Relaxed crystal structures

Ni5ZnP (P4/mmm), relaxed in r2SCAN:
{"group": "P4/mmm", "cell": {"a": 3.561, "c": 6.203}, "sites": [["Ni", "1a", 0, 0, 0], ["Ni", "4i", 0, 0.5, 0.2893], ["Zn", "1c", 0.5, 0.5, 0], ["P", "1b", 0, 0, 0.5]]}

Ta3Ni5 (P4/mmm), relaxed in r2SCAN:
{"group": "P4/mmm", "cell": {"a": 3.148, "c": 10.716}, "sites": [["Ta", "1a", 0, 0, 0], ["Ni", "2h", 0.5, 0.5, 0.122], ["Ni", "2g", 0, 0, 0.2443], ["Ta", "2h", 0.5, 0.5, 0.3616], ["Ni", "1b", 0, 0, 0.5]]}

Ta3WNi4 (P4/mmm), relaxed in r2SCAN:
{"group": "P4/mmm", "cell": {"a": 3.17, "c": 11.096}, "sites": [["Ta", "1a", 0, 0, 0], ["Ni", "2h", 0.5, 0.5, 0.1164], ["Ni", "2g", 0, 0, 0.2343], ["Ta", "2h", 0.5, 0.5, 0.354], ["W", "1b", 0, 0, 0.5]]}

TaNi (P4/mmm), relaxed in r2SCAN:
{"group": "P4/mmm", "cell": {"a": 3.154, "c": 11.465}, "sites": [["Ta", "1a", 0, 0, 0], ["Ni", "2h", 0.5, 0.5, 0.1133], ["Ni", "2g", 0, 0, 0.2285], ["Ta", "2h", 0.5, 0.5, 0.3423], ["Ta", "1b", 0, 0, 0.5]]}

Ta2Ni3 (P4/mmm), relaxed in r2SCAN:
{"group": "P4/mmm", "cell": {"a": 3.149, "c": 27.109}, "sites": [["Ta", "1a", 0, 0, 0], ["Ni", "2h", 0.5, 0.5, 0.048], ["Ni", "2g", 0, 0, 0.0962], ["Ta", "2h", 0.5, 0.5, 0.1442], ["Ni", "2g", 0, 0, 0.1922], ["Ni", "2h", 0.5, 0.5, 0.2403], ["Ta", "2g", 0, 0, 0.2885], ["Ni", "2h", 0.5, 0.5, 0.3363], ["Ni", "2g", 0, 0, 0.3849], ["Ta", "2h", 0.5, 0.5, 0.4333], ["Ta", "1b", 0, 0, 0.5]]}

Hf2TaWNi4 (P4/mmm), relaxed in r2SCAN:
{"group": "P4/mmm", "cell": {"a": 3.189, "c": 11.519}, "sites": [["Ta", "1a", 0, 0, 0], ["Ni", "2h", 0.5, 0.5, 0.1102], ["Ni", "2g", 0, 0, 0.2248], ["Hf", "2h", 0.5, 0.5, 0.3462], ["W", "1b", 0, 0, 0.5]]}

Hf2TaNi4 (I4/mmm), relaxed in r2SCAN:
{"group": "I4/mmm", "cell": {"a": 3.205, "c": 20.019}, "sites": [["Ta", "2a", 0, 0, 0], ["Ni", "4e", 0, 0, 0.4367], ["Ni", "4e", 0, 0, 0.13], ["Hf", "4e", 0, 0, 0.3044]]}
